Relaxed point defects in Sc2In4O9 (P-3c1)

Each is one defect in a periodic cell, named by the atoms that it adds and removes. Nearby atoms may have rearranged, and its site needn't be the most stable one. Unless it was free, the lattice is the bulk crystal's, which may come from another functional.

One O vacancy (In32O71Sc16, charge +2), relaxed in r2SCAN:
119
Lattice="10.8826 0 0 5.4413 9.4246 0 0 0 14.5235" pbc="T T T"
In 8.169 7.842 0.347
In 13.597 7.84 0.338
In 5.364 3.176 0.365
In 10.941 3.25 0.458
O 9.013 0.213 1.137
O 1.012 1.52 1.131
O 3.546 0.179 1.214
O 3.426 3.023 1.191
O 8.961 2.982 1.151
O 6.289 4.881 1.217
O 11.782 4.965 1.215
O 9.255 6.216 1.187
O 3.813 6.259 1.214
O 6.232 7.727 1.21
O 11.66 7.757 1.202
O 6.453 1.59 1.299
Sc 2.746 4.746 2.135
Sc 8.15 4.716 2.103
Sc 10.847 9.422 2.125
Sc 16.315 9.414 2.097
In 2.705 1.579 2.759
In 8.16 1.572 2.818
In 5.45 6.297 2.774
In 10.882 6.306 2.77
O 1.565 0.005 3.602
O 4.629 1.375 3.639
O 10.1 1.38 3.607
O 7.375 3.357 3.619
O 12.8 3.351 3.607
O 4.307 4.718 3.627
O 9.748 4.7 3.59
O 7.387 6.09 3.609
O 12.81 6.089 3.637
O 10.08 8.065 3.628
O 15.514 8.073 3.605
O 12.456 9.423 3.623
In 5.44 3.142 4.498
In 10.885 3.15 4.502
In 8.153 7.868 4.498
In 13.596 7.858 4.504
Sc 5.429 0.006 5.169
Sc 10.879 0.008 5.154
Sc 8.167 4.719 5.155
Sc 13.604 4.717 5.168
O 6.229 1.702 6.04
O 11.669 1.701 6.042
O 3.797 3.192 6.049
O 9.241 3.185 6.035
O 6.305 4.542 6.035
O 11.739 4.547 6.041
O 8.948 6.417 6.035
O 14.396 6.417 6.04
O 6.513 7.9 6.04
O 11.958 7.904 6.043
O 9.005 9.261 6.049
O 14.463 9.264 6.041
In 2.72 1.582 6.924
In 8.161 1.576 6.916
In 5.448 6.278 6.907
In 10.882 6.289 6.907
In 5.451 3.138 7.591
In 10.883 3.151 7.583
In 8.158 7.855 7.593
In 13.604 7.854 7.587
O 1.856 0.172 8.496
O 7.319 0.166 8.488
O 4.355 1.542 8.485
O 9.805 1.542 8.484
O 1.913 3.008 8.515
O 7.383 3.007 8.491
O 4.595 4.874 8.476
O 10.036 4.877 8.493
O 7.098 6.231 8.484
O 12.534 6.244 8.469
O 4.654 7.721 8.493
O 10.093 7.735 8.478
Sc 5.44 0.018 9.346
Sc 10.865 0.009 9.295
Sc 2.734 4.718 9.348
Sc 8.174 4.699 9.357
In 2.712 1.561 10.028
In 8.153 1.552 10.019
In 5.453 6.241 9.999
In 10.897 6.32 9.986
O 6.225 1.373 10.896
O 3.481 3.333 10.917
O 8.972 3.28 10.95
O 6.603 4.692 10.906
O 12.064 4.791 10.888
O 9.004 6.022 10.92
O 3.545 6.073 10.911
O 6.293 8.016 10.851
O 11.681 8.074 10.894
O 9.301 9.421 10.894
O 9.333 0.024 10.951
O 11.639 1.364 10.965
In 10.946 3.24 11.635
In 8.243 7.803 11.75
In 13.604 7.845 11.747
In 5.426 3.137 11.756
Sc 5.562 9.204 12.276
Sc 5.442 0.01 12.404
Sc 2.728 4.713 12.424
Sc 8.152 4.687 12.431
O 4.657 1.702 13.32
O 12.421 3.116 13.281
O 7.073 3.165 13.321
O 10.04 4.418 13.321
O 4.583 4.546 13.306
O 7.385 6.405 13.292
O 12.815 6.414 13.296
O 9.819 7.887 13.301
O 15.259 7.897 13.296
O 7.32 9.228 13.286
O 12.771 9.28 13.298
In 2.708 1.549 14.164
In 5.452 6.282 14.196
In 10.881 6.287 14.17
In 7.952 1.567 14.318

One Sc vacancy (In32O72Sc15, charge -3), loosely relaxed in r2SCAN:
119
Lattice="10.8826 0 0 5.4413 9.4246 0 0 0 14.5235" pbc="T T T"
In 5.442 3.142 0.336
In 10.888 3.104 0.371
In 8.127 7.871 0.371
In 13.636 7.878 0.371
O 8.878 0.214 1.134
O 1.189 1.633 1.135
O 6.26 7.583 1.134
O 3.613 0.159 1.195
O 6.479 1.554 1.225
O 3.548 3.04 1.224
O 8.941 3.051 1.193
O 6.3 4.835 1.224
O 11.748 4.89 1.213
O 3.772 6.218 1.195
O 9.243 6.232 1.212
O 11.658 7.731 1.212
Sc 5.449 0.027 2.109
Sc 2.74 4.694 2.108
Sc 8.137 4.706 2.108
In 2.586 1.5 2.712
In 8.292 1.49 2.712
In 10.884 6.284 2.747
In 5.448 6.438 2.711
O 7.012 0.012 3.643
O 4.599 1.367 3.625
O 1.947 3.348 3.643
O 7.403 3.3 3.625
O 4.325 4.762 3.625
O 7.367 6.067 3.644
O 9.745 4.738 3.652
O 12.792 6.072 3.651
O 10.113 8.043 3.651
O 1.722 0.032 3.848
O 9.997 1.476 3.846
O 4.608 7.922 3.845
In 5.442 3.143 4.418
In 10.897 3.176 4.53
In 8.185 7.826 4.53
In 13.569 7.85 4.53
Sc 0.002 0.002 4.942
Sc 5.436 0.027 5.141
Sc 2.747 4.707 5.141
Sc 8.144 4.695 5.141
O 6.242 1.717 6.028
O 3.808 3.163 6.028
O 6.276 4.548 6.028
O 11.657 1.721 6.094
O 9.23 3.253 6.122
O 11.762 4.558 6.062
O 8.95 6.386 6.063
O 14.336 6.368 6.122
O 6.545 7.897 6.095
O 11.939 7.908 6.063
O 9.085 9.231 6.122
O 14.45 9.235 6.095
In 2.707 1.548 6.883
In 8.191 1.571 6.883
In 5.43 6.309 6.884
In 10.884 6.284 6.92
In 5.443 3.142 7.56
In 10.898 3.131 7.608
In 8.146 7.848 7.608
In 13.607 7.872 7.608
O 1.871 0.171 8.503
O 7.292 0.178 8.487
O 4.363 1.541 8.473
O 9.801 1.535 8.503
O 1.951 3.022 8.487
O 7.369 3.008 8.473
O 4.596 4.877 8.473
O 10.047 4.875 8.495
O 7.085 6.226 8.487
O 12.522 6.262 8.495
O 4.656 7.72 8.503
O 10.083 7.713 8.495
Sc 5.429 0.003 9.349
Sc 2.732 4.723 9.349
Sc 8.168 4.7 9.349
Sc 0.001 0.001 9.372
In 2.723 1.579 10.017
In 8.156 1.568 10.017
In 5.449 6.279 10.017
In 10.884 6.283 10.026
O 9.302 0.005 10.887
O 0.796 1.369 10.888
O 6.219 1.372 10.873
O 8.963 3.342 10.871
O 3.522 3.354 10.872
O 6.587 4.7 10.873
O 12.028 4.715 10.875
O 8.953 6.077 10.876
O 14.391 6.091 10.871
O 6.23 8.052 10.888
O 11.67 8.058 10.876
O 9.297 9.418 10.871
In 5.443 3.142 11.754
In 10.894 3.143 11.763
In 8.16 7.846 11.763
In 13.599 7.862 11.762
Sc 8.179 4.697 12.417
Sc 13.611 4.734 12.417
Sc 10.863 9.42 12.417
Sc 0.001 0.001 12.465
O 12.545 3.211 13.245
O 7.393 6.382 13.246
O 12.714 9.257 13.245
O 4.635 1.707 13.276
O 10.084 1.72 13.255
O 7.089 3.16 13.276
O 10.039 4.547 13.295
O 4.604 4.559 13.276
O 12.811 6.42 13.295
O 9.802 7.884 13.295
O 15.236 7.872 13.255
O 7.332 9.258 13.256
In 8.154 1.549 14.19
In 2.707 1.589 14.191
In 5.465 6.288 14.191
In 10.884 6.284 14.203

One Sc vacancy (In32O72Sc15, charge -2, atomic moments summing to 0.8 μB), loosely relaxed in r2SCAN:
119
Lattice="10.8826 0 0 5.4413 9.4246 0 0 0 14.5235" pbc="T T T"
In 5.442 3.14 0.333
In 10.86 3.143 0.342
In 8.156 7.867 0.354
In 13.627 7.856 0.356
O 8.876 0.212 1.147
O 3.601 0.169 1.196
O 6.502 1.546 1.22
O 1.188 1.663 1.156
O 3.519 3.005 1.219
O 8.934 3.043 1.193
O 6.283 4.855 1.224
O 11.746 4.889 1.207
O 3.782 6.218 1.195
O 9.248 6.231 1.206
O 6.284 7.568 1.15
O 11.663 7.729 1.207
Sc 5.451 0.017 2.113
Sc 2.73 4.701 2.115
Sc 8.14 4.714 2.112
In 8.276 1.517 2.743
In 5.435 6.411 2.74
In 2.628 1.494 2.759
In 10.882 6.285 2.753
O 7.016 0.008 3.631
O 4.624 1.368 3.621
O 1.943 3.343 3.631
O 7.392 3.315 3.617
O 4.316 4.742 3.616
O 9.741 4.734 3.641
O 7.367 6.07 3.636
O 12.796 6.069 3.641
O 10.11 8.049 3.641
O 1.711 0.022 3.827
O 10.008 1.473 3.824
O 4.606 7.933 3.821
In 5.444 3.144 4.442
In 10.896 3.174 4.532
In 8.182 7.826 4.533
In 13.571 7.85 4.531
Sc 10.882 0.001 4.954
Sc 8.146 4.699 5.149
Sc 5.44 0.022 5.151
Sc 2.743 4.705 5.15
O 6.243 1.717 6.028
O 3.806 3.161 6.028
O 6.276 4.549 6.028
O 11.659 1.719 6.085
O 9.229 3.248 6.113
O 11.759 4.559 6.057
O 8.952 6.389 6.059
O 14.34 6.369 6.112
O 6.541 7.895 6.086
O 11.94 7.903 6.057
O 9.082 9.234 6.113
O 14.449 9.238 6.086
In 2.706 1.548 6.89
In 8.191 1.57 6.89
In 5.43 6.309 6.891
In 10.883 6.283 6.927
In 5.442 3.142 7.569
In 10.897 3.13 7.605
In 8.146 7.849 7.606
In 13.608 7.871 7.605
O 1.872 0.17 8.504
O 7.292 0.176 8.486
O 4.364 1.539 8.476
O 9.802 1.536 8.504
O 1.949 3.022 8.487
O 7.369 3.01 8.475
O 4.594 4.877 8.476
O 10.045 4.874 8.497
O 7.086 6.227 8.487
O 12.524 6.261 8.496
O 4.654 7.72 8.504
O 10.084 7.714 8.496
Sc 5.43 0.003 9.348
Sc 2.73 4.722 9.349
Sc 8.167 4.701 9.347
Sc 0.001 0.001 9.363
In 2.723 1.578 10.012
In 8.156 1.568 10.012
In 5.449 6.28 10.013
In 10.884 6.284 10.026
O 3.858 0.001 10.883
O 9.302 0.007 10.892
O 0.797 1.368 10.892
O 6.225 1.372 10.88
O 3.516 3.35 10.882
O 8.955 3.339 10.883
O 6.586 4.706 10.879
O 12.028 4.716 10.883
O 3.515 6.085 10.884
O 8.953 6.079 10.881
O 6.228 8.053 10.892
O 11.672 8.057 10.882
In 5.443 3.144 11.745
In 10.89 3.143 11.75
In 8.16 7.849 11.753
In 13.603 7.86 11.754
Sc -0.001 0 12.442
Sc 8.172 4.709 12.408
Sc 13.605 4.725 12.412
Sc 10.877 9.419 12.409
O 4.655 1.706 13.282
O 10.093 1.716 13.274
O 7.081 3.176 13.287
O 12.536 3.197 13.267
O 4.594 4.544 13.288
O 10.036 4.553 13.285
O 7.388 6.394 13.261
O 12.816 6.418 13.294
O 9.802 7.892 13.293
O 15.24 7.882 13.275
O 7.319 9.255 13.275
O 12.73 9.255 13.262
In 2.727 1.574 14.16
In 8.154 1.566 14.169
In 5.455 6.28 14.175
In 10.885 6.29 14.188

One In vacancy (In31O72Sc16, charge -3), loosely relaxed in r2SCAN:
119
Lattice="10.8826 0 0 5.4413 9.4246 0 0 0 14.5235" pbc="T T T"
In 5.45 3.112 0.33
In 8.183 7.874 0.329
In 13.575 7.861 0.329
O 9.013 0.14 1.234
O 3.625 0.157 1.21
O 6.486 1.492 1.21
O 3.535 3.022 1.233
O 6.282 4.871 1.226
O 3.798 6.261 1.226
O 9.22 6.261 1.234
O 6.244 7.717 1.225
O 11.654 7.772 1.209
O 1.171 1.396 1.27
O 8.785 3.001 1.27
O 11.81 5.029 1.271
Sc 10.903 0.05 2.068
Sc 8.196 4.67 2.069
Sc 13.551 4.704 2.069
Sc 10.883 9.423 2.099
In 2.711 1.555 2.744
In 8.154 1.586 2.744
In 10.901 6.282 2.745
In 5.442 6.283 2.755
O 7.029 0.02 3.661
O 4.629 1.365 3.661
O 10.079 1.354 3.661
O 1.95 3.338 3.662
O 7.354 3.336 3.688
O 4.305 4.731 3.663
O 9.737 4.731 3.661
O 7.353 6.074 3.663
O 12.817 6.1 3.687
O 4.667 8.043 3.663
O 10.107 8.038 3.661
O 7.037 9.412 3.688
In 5.423 3.145 4.504
In 10.883 3.141 4.455
In 8.168 7.835 4.504
In 13.617 7.868 4.504
Sc 8.155 4.705 5.146
Sc 13.601 4.721 5.146
Sc 5.451 9.421 5.146
Sc 5.442 0 5.157
O 11.674 1.703 6.041
O 9.241 3.175 6.041
O 11.733 4.546 6.041
O 6.214 1.695 6.061
O 3.795 3.182 6.059
O 6.295 4.535 6.063
O 8.949 6.408 6.059
O 14.383 6.417 6.063
O 6.528 7.896 6.063
O 11.964 7.908 6.061
O 9.028 9.246 6.061
O 14.462 9.259 6.059
In 2.724 1.562 6.926
In 8.154 1.572 6.925
In 5.441 6.282 6.911
In 10.888 6.289 6.925
In 5.43 3.141 7.617
In 10.883 3.141 7.589
In 8.167 7.843 7.617
In 13.61 7.862 7.617
O 1.883 0.17 8.476
O 7.304 0.17 8.492
O 4.363 1.526 8.492
O 9.803 1.527 8.459
O 1.938 3.012 8.46
O 7.369 2.996 8.476
O 4.573 4.894 8.456
O 10.026 4.882 8.46
O 7.079 6.224 8.456
O 12.515 6.257 8.476
O 4.674 7.729 8.456
O 10.101 7.725 8.492
Sc 0.013 0.009 9.359
Sc 5.442 -0.001 9.399
Sc 8.164 4.695 9.359
Sc 13.59 4.718 9.359
In 5.442 6.282 10.011
In 2.706 1.597 10.057
In 8.194 1.569 10.057
In 10.867 6.255 10.057
O 3.576 3.378 10.809
O 6.559 4.688 10.847
O 8.89 6.118 10.811
O 14.385 6.113 10.848
O 6.265 8.046 10.847
O 14.742 9.351 10.81
O 3.866 0.026 10.903
O 6.252 1.351 10.903
O 11.652 1.38 10.854
O 8.974 3.354 10.855
O 12.024 4.688 10.855
O 11.649 8.046 10.903
In 5.442 3.116 11.773
In 8.185 7.865 11.773
In 13.582 7.866 11.774
In 10.884 3.14 11.958
Sc 2.742 4.729 12.397
Sc 8.137 4.72 12.397
Sc 5.448 9.397 12.397
Sc 5.442 -0.001 12.494
O 10.02 1.57 13.111
O 12.677 3.175 13.108
O 9.956 4.673 13.111
O 4.604 1.694 13.307
O 7.075 3.168 13.288
O 4.609 4.554 13.289
O 7.356 6.424 13.289
O 12.812 6.425 13.288
O 9.835 7.849 13.306
O 15.245 7.868 13.289
O 7.323 9.253 13.288
O 12.771 9.303 13.306
In 2.587 1.647 14.227
In 8.298 1.649 14.226
In 10.884 6.126 14.226
In 5.442 6.282 14.206

One In vacancy (In31O72Sc16, charge -2, atomic moments summing to 0.8 μB), loosely relaxed in r2SCAN:
119
Lattice="10.8826 0 0 5.4413 9.4246 0 0 0 14.5235" pbc="T T T"
In 5.451 3.118 0.324
In 8.177 7.871 0.324
In 13.581 7.859 0.324
O 9.008 0.148 1.236
O 3.605 0.166 1.216
O 6.508 1.506 1.215
O 3.535 3.014 1.238
O 6.286 4.872 1.228
O 3.796 6.256 1.228
O 9.228 6.262 1.236
O 6.24 7.72 1.226
O 11.656 7.747 1.216
O 1.174 1.404 1.264
O 8.786 2.997 1.261
O 11.804 5.027 1.263
Sc 10.882 0.023 2.082
Sc 8.182 4.704 2.083
Sc 13.59 4.696 2.086
Sc 10.883 9.423 2.102
In 2.724 1.559 2.767
In 8.153 1.573 2.766
In 5.442 6.283 2.76
In 10.89 6.291 2.769
O 10.086 1.36 3.645
O 1.944 3.343 3.647
O 9.737 4.722 3.646
O 7.024 0.006 3.651
O 4.646 1.366 3.651
O 7.361 3.339 3.67
O 4.306 4.727 3.658
O 7.359 6.076 3.656
O 12.817 6.091 3.672
O 4.662 8.046 3.656
O 10.098 8.052 3.652
O 7.031 9.415 3.672
In 5.431 3.145 4.507
In 10.883 3.141 4.47
In 8.164 7.842 4.507
In 13.614 7.86 4.507
Sc 5.442 0 5.166
Sc 8.158 4.706 5.155
Sc 13.602 4.719 5.157
Sc 5.449 9.423 5.155
O 11.674 1.704 6.037
O 3.797 3.178 6.05
O 9.242 3.174 6.037
O 11.732 4.545 6.037
O 8.952 6.41 6.049
O 14.458 9.259 6.049
O 6.22 1.697 6.054
O 6.297 4.537 6.055
O 14.386 6.416 6.056
O 6.526 7.896 6.056
O 11.963 7.902 6.055
O 9.025 9.249 6.055
In 2.723 1.564 6.93
In 8.156 1.571 6.93
In 5.442 6.282 6.917
In 10.887 6.288 6.929
In 5.432 3.141 7.618
In 10.883 3.141 7.597
In 8.166 7.843 7.618
In 13.609 7.861 7.617
O 1.88 0.169 8.474
O 7.304 0.169 8.49
O 4.363 1.526 8.489
O 9.804 1.525 8.458
O 1.939 3.013 8.458
O 7.37 2.998 8.474
O 4.572 4.891 8.456
O 10.024 4.883 8.459
O 7.08 6.224 8.456
O 12.516 6.254 8.473
O 4.672 7.73 8.456
O 10.1 7.725 8.489
Sc 0.012 0.009 9.36
Sc 8.165 4.695 9.36
Sc 13.588 4.717 9.36
Sc 10.883 9.423 9.395
In 5.441 6.282 10.009
In 2.705 1.595 10.052
In 8.191 1.571 10.052
In 10.868 6.256 10.052
O 3.568 3.372 10.822
O 8.897 6.114 10.821
O 14.742 9.361 10.822
O 3.865 0.025 10.904
O 6.252 1.351 10.904
O 11.655 1.38 10.861
O 8.972 3.351 10.863
O 6.558 4.69 10.852
O 12.022 4.691 10.861
O 14.387 6.111 10.854
O 6.261 8.045 10.853
O 11.649 8.045 10.905
In 5.442 3.117 11.767
In 8.183 7.865 11.766
In 13.583 7.865 11.767
In 10.884 3.141 11.948
Sc 2.743 4.733 12.393
Sc 8.133 4.719 12.392
Sc 5.452 9.394 12.392
Sc 5.441 0 12.478
O 10.037 1.575 13.135
O 12.664 3.189 13.132
O 9.95 4.658 13.134
O 4.617 1.694 13.313
O 7.078 3.168 13.296
O 4.609 4.55 13.294
O 7.359 6.426 13.294
O 12.81 6.421 13.299
O 9.827 7.861 13.311
O 15.241 7.87 13.294
O 7.321 9.256 13.297
O 12.764 9.291 13.312
In 2.61 1.649 14.201
In 8.285 1.628 14.199
In 10.87 6.148 14.199
In 5.442 6.282 14.198

One interstitial Sc atom (In32O72Sc17, charge +3), loosely relaxed in r2SCAN:
121
Lattice="10.8826 0 0 5.4413 9.4246 0 0 0 14.5235" pbc="T T T"
Sc 5.43 0.017 0.003
In 5.452 3.223 0.38
In 10.876 3.156 0.374
In 8.09 7.845 0.381
In 13.648 7.819 0.379
O 3.733 0.123 1.221
O 8.958 0.193 1.21
O 6.383 1.431 1.22
O 1.105 1.524 1.213
O 3.519 2.973 1.211
O 8.908 3.009 1.212
O 6.317 4.932 1.206
O 11.735 4.934 1.212
O 3.812 6.215 1.205
O 9.273 6.296 1.21
O 6.176 7.743 1.205
O 11.632 7.909 1.22
Sc 10.86 0.011 2.116
Sc 2.726 4.713 2.116
Sc 8.162 4.741 2.116
Sc 5.44 0.009 2.634
In 2.69 1.599 2.783
In 8.184 1.6 2.783
In 5.436 6.297 2.781
In 10.877 6.264 2.784
O 10.111 1.382 3.61
O 7.326 3.348 3.596
O 12.796 3.377 3.61
O 4.294 4.712 3.613
O 9.725 4.703 3.61
O 7.379 6.098 3.612
O 12.821 6.133 3.597
O 15.519 8.078 3.614
O 7.045 9.407 3.596
O 7.058 0.093 3.805
O 4.558 1.374 3.803
O 10.139 7.994 3.805
In 5.432 3.178 4.55
In 10.877 3.155 4.503
In 8.138 7.85 4.548
In 13.623 7.857 4.551
Sc 10.882 0.01 5.167
Sc 8.152 4.724 5.168
Sc 13.6 4.729 5.168
Sc 5.436 0.013 5.437
O 11.658 1.717 6.026
O 9.242 3.197 6.026
O 11.733 4.549 6.025
O 6.296 4.569 6.048
O 14.393 6.415 6.05
O 6.503 7.904 6.049
O 6.228 1.74 6.105
O 3.793 3.226 6.061
O 8.917 6.408 6.061
O 11.978 7.89 6.108
O 8.986 9.259 6.106
O 14.484 9.253 6.063
In 2.692 1.614 6.905
In 8.196 1.588 6.904
In 5.436 6.296 6.934
In 10.864 6.26 6.903
In 5.451 3.19 7.629
In 10.879 3.155 7.599
In 13.622 7.834 7.633
In 8.119 7.86 7.629
O 7.328 0.191 8.427
O 4.337 1.561 8.426
O 10.087 7.708 8.427
O 1.833 0.195 8.473
O 9.812 1.546 8.484
O 1.923 3.033 8.484
O 7.398 3.043 8.47
O 4.582 4.9 8.507
O 10.018 4.881 8.484
O 12.521 6.221 8.471
O 7.072 6.251 8.506
O 4.657 7.734 8.509
Sc 5.435 0.012 9.094
Sc 10.875 0.017 9.366
Sc 8.161 4.725 9.365
Sc 13.599 4.719 9.365
In 2.693 1.591 9.985
In 8.177 1.6 9.983
In 5.438 6.295 10.029
In 10.882 6.269 9.983
O 6.177 1.455 10.729
O 11.763 8.072 10.725
O 9.262 9.356 10.728
O 9.27 0.044 10.936
O 0.796 1.373 10.921
O 3.494 3.316 10.936
O 8.935 3.351 10.92
O 6.588 4.744 10.922
O 12.021 4.737 10.92
O 3.52 6.071 10.922
O 8.987 6.102 10.936
O 6.204 8.068 10.923
In 13.63 7.849 11.748
In 5.436 3.184 11.751
In 10.877 3.155 11.753
In 8.132 7.852 11.751
Sc 5.445 0.007 11.896
Sc 0.013 0.016 12.416
Sc 8.151 4.71 12.415
Sc 13.588 4.737 12.416
O 4.68 1.544 13.313
O 10.137 1.707 13.328
O 7.041 3.154 13.323
O 12.501 3.237 13.329
O 4.579 4.518 13.321
O 9.995 4.521 13.327
O 7.405 6.442 13.321
O 12.796 6.477 13.322
O 15.208 7.929 13.32
O 9.931 8.019 13.311
O 7.355 9.256 13.324
O 12.578 9.328 13.313
In 2.664 1.632 14.155
In 8.224 1.604 14.154
In 10.862 6.229 14.153
In 5.435 6.297 14.159

One interstitial In atom (In33O72Sc16, charge +3), loosely relaxed in r2SCAN:
121
Lattice="10.8826 0 0 5.4413 9.4246 0 0 0 14.5235" pbc="T T T"
In 5.445 3.142 0.373
In 10.891 3.226 0.364
In 8.235 7.807 0.363
In 13.532 7.818 0.363
O 9.138 0.099 1.233
O 3.524 0.184 1.208
O 0.961 1.467 1.234
O 6.548 1.513 1.213
O 3.482 3.002 1.212
O 8.965 2.96 1.207
O 6.301 4.912 1.214
O 11.771 4.925 1.196
O 9.264 6.196 1.196
O 3.841 6.284 1.209
O 11.62 7.732 1.195
O 6.233 7.862 1.234
Sc 8.176 4.701 2.112
Sc 13.611 4.729 2.111
Sc 10.867 9.421 2.111
Sc 10.88 0 2.635
In 2.75 1.589 2.783
In 8.134 1.588 2.784
In 5.444 6.25 2.784
In 10.885 6.284 2.771
O 4.676 1.37 3.608
O 12.777 3.338 3.594
O 7.361 3.365 3.608
O 4.291 4.693 3.609
O 9.744 4.699 3.605
O 7.387 6.118 3.595
O 12.827 6.089 3.606
O 10.082 8.064 3.605
O 12.489 9.395 3.595
O 1.616 0.083 3.801
O 10.003 1.359 3.803
O 4.706 7.983 3.802
In 5.442 3.142 4.501
In 10.881 3.166 4.54
In 8.185 7.846 4.54
In 13.586 7.84 4.541
Sc 8.165 4.718 5.162
Sc 13.6 4.712 5.162
Sc 10.887 9.421 5.162
Sc 0.002 0.001 5.435
O 6.222 1.704 6.021
O 3.807 3.187 6.023
O 6.299 4.537 6.021
O 11.744 4.556 6.042
O 8.958 6.404 6.042
O 11.951 7.892 6.043
O 11.677 1.729 6.1
O 9.241 3.213 6.053
O 14.365 6.396 6.054
O 6.543 7.875 6.101
O 9.046 9.243 6.052
O 14.433 9.247 6.1
In 2.762 1.578 6.899
In 8.139 1.602 6.898
In 5.428 6.247 6.898
In 10.884 6.284 6.925
In 5.443 3.142 7.595
In 10.899 3.178 7.621
In 8.188 7.823 7.621
In 13.566 7.849 7.622
O 1.895 0.178 8.42
O 9.784 1.549 8.419
O 4.652 7.697 8.42
O 7.28 0.183 8.467
O 4.376 1.534 8.478
O 1.961 3.029 8.468
O 7.37 3.022 8.477
O 4.584 4.87 8.478
O 10.029 4.889 8.499
O 7.086 6.212 8.466
O 12.52 6.239 8.499
O 10.105 7.721 8.499
Sc 0.003 0 9.086
Sc 5.439 0.004 9.359
Sc 2.728 4.714 9.359
Sc 8.162 4.708 9.358
In 2.741 1.586 9.981
In 8.142 1.58 9.979
In 5.446 6.26 9.98
In 10.884 6.283 10.021
O 11.62 1.44 10.719
O 6.323 8.066 10.719
O 14.707 9.341 10.717
O 3.839 0.031 10.926
O 6.245 1.362 10.914
O 3.501 3.337 10.916
O 8.941 3.308 10.925
O 6.585 4.727 10.914
O 12.037 4.734 10.913
O 3.551 6.087 10.926
O 8.965 6.062 10.912
O 11.65 8.056 10.912
In 5.444 3.142 11.749
In 10.884 3.175 11.737
In 8.193 7.839 11.737
In 13.575 7.835 11.736
Sc 16.321 9.423 11.885
Sc 5.461 0.004 12.409
Sc 2.719 4.696 12.41
Sc 8.153 4.726 12.408
O 10.097 1.563 13.285
O 4.711 1.694 13.325
O 12.488 3.142 13.313
O 7.066 3.23 13.324
O 4.559 4.502 13.325
O 10.027 4.513 13.307
O 12.848 6.425 13.307
O 7.363 6.466 13.313
O 9.782 7.911 13.307
O 15.37 7.961 13.287
O 12.805 9.241 13.311
O 7.194 9.327 13.287
In 10.886 6.284 14.147
In 2.8 1.609 14.156
In 8.096 1.617 14.157
In 5.438 6.201 14.158
In 0.006 0.001 14.521

One interstitial In atom (In33O72Sc16, charge +1), loosely relaxed in r2SCAN:
121
Lattice="10.8826 0 0 5.4413 9.4246 0 0 0 14.5235" pbc="T T T"
Sc 10.885 9.415 0.037
In 10.883 3.141 0.401
In 5.455 3.221 0.399
In 8.081 7.825 0.402
In 13.666 7.803 0.399
O 3.677 0.132 1.208
O 8.979 0.18 1.241
O 1.093 1.511 1.244
O 6.438 1.465 1.209
O 3.519 2.972 1.246
O 8.923 3.011 1.244
O 6.33 4.932 1.23
O 11.747 4.909 1.241
O 3.823 6.188 1.231
O 9.27 6.271 1.239
O 6.163 7.728 1.231
O 11.652 7.834 1.213
Sc 2.732 4.703 2.143
Sc 8.164 4.731 2.144
Sc 16.308 9.418 2.144
In 5.436 0.018 2.641
In 2.672 1.593 2.809
In 8.203 1.595 2.806
In 10.884 6.248 2.804
In 5.441 6.283 2.811
O 10.131 1.365 3.647
O 7.328 3.342 3.634
O 12.797 3.38 3.648
O 9.72 4.687 3.646
O 12.831 6.119 3.634
O 7.043 9.385 3.633
O 4.294 4.707 3.655
O 7.379 6.079 3.654
O 15.53 8.065 3.655
O 7.105 0.138 3.914
O 4.479 1.377 3.928
O 10.166 7.922 3.908
In 10.88 3.144 4.523
In 5.432 3.165 4.579
In 8.15 7.836 4.574
In 13.624 7.853 4.571
Sc 8.153 4.708 5.194
Sc 13.602 4.723 5.194
Sc 5.449 9.42 5.195
Sc 10.881 9.422 5.465
O 11.669 1.705 6.052
O 3.792 3.24 6.115
O 9.245 3.179 6.052
O 11.733 4.538 6.055
O 6.302 4.552 6.083
O 8.905 6.379 6.111
O 14.396 6.405 6.079
O 6.511 7.892 6.08
O 14.509 9.234 6.113
O 6.214 1.727 6.166
O 11.99 7.884 6.16
O 8.999 9.232 6.169
In 2.707 1.602 6.918
In 8.194 1.569 6.918
In 10.863 6.253 6.92
In 5.441 6.283 6.952
In 10.883 3.139 7.618
In 5.456 3.18 7.666
In 8.122 7.848 7.664
In 13.627 7.821 7.663
O 1.83 0.188 8.491
O 7.336 0.18 8.457
O 9.813 1.536 8.503
O 4.335 1.554 8.461
O 1.924 3.018 8.505
O 7.407 3.032 8.493
O 4.586 4.894 8.529
O 10.026 4.868 8.503
O 7.073 6.239 8.529
O 12.526 6.205 8.492
O 4.663 7.718 8.53
O 10.092 7.691 8.461
Sc 5.441 0.001 9.122
Sc 10.875 0.005 9.378
Sc 2.72 4.703 9.381
Sc 8.169 4.715 9.378
In 2.694 1.576 10.012
In 8.18 1.591 10.012
In 10.89 6.257 10.012
In 5.441 6.283 10.06
O 6.176 1.442 10.738
O 11.764 8.065 10.742
O 9.266 9.342 10.741
O 9.274 0.027 10.943
O 0.789 1.36 10.924
O 3.503 3.307 10.943
O 8.946 3.348 10.925
O 6.598 4.731 10.925
O 12.029 4.717 10.928
O 3.517 6.056 10.927
O 8.987 6.091 10.942
O 6.206 8.062 10.926
In 10.883 3.141 11.775
In 5.445 3.172 11.773
In 8.133 7.842 11.773
In 13.627 7.836 11.773
Sc 5.442 0.003 11.929
Sc 0.011 0.003 12.431
Sc 8.158 4.701 12.43
Sc 13.594 4.72 12.434
O 4.695 1.527 13.329
O 10.144 1.695 13.338
O 7.052 3.163 13.319
O 12.508 3.224 13.342
O 4.577 4.51 13.335
O 9.998 4.504 13.339
O 7.405 6.422 13.331
O 12.814 6.448 13.321
O 15.22 7.914 13.33
O 9.932 8.012 13.329
O 7.338 9.239 13.321
O 12.58 9.307 13.33
In 2.666 1.609 14.177
In 8.224 1.601 14.173
In 10.874 6.213 14.171
In 5.44 6.283 14.181
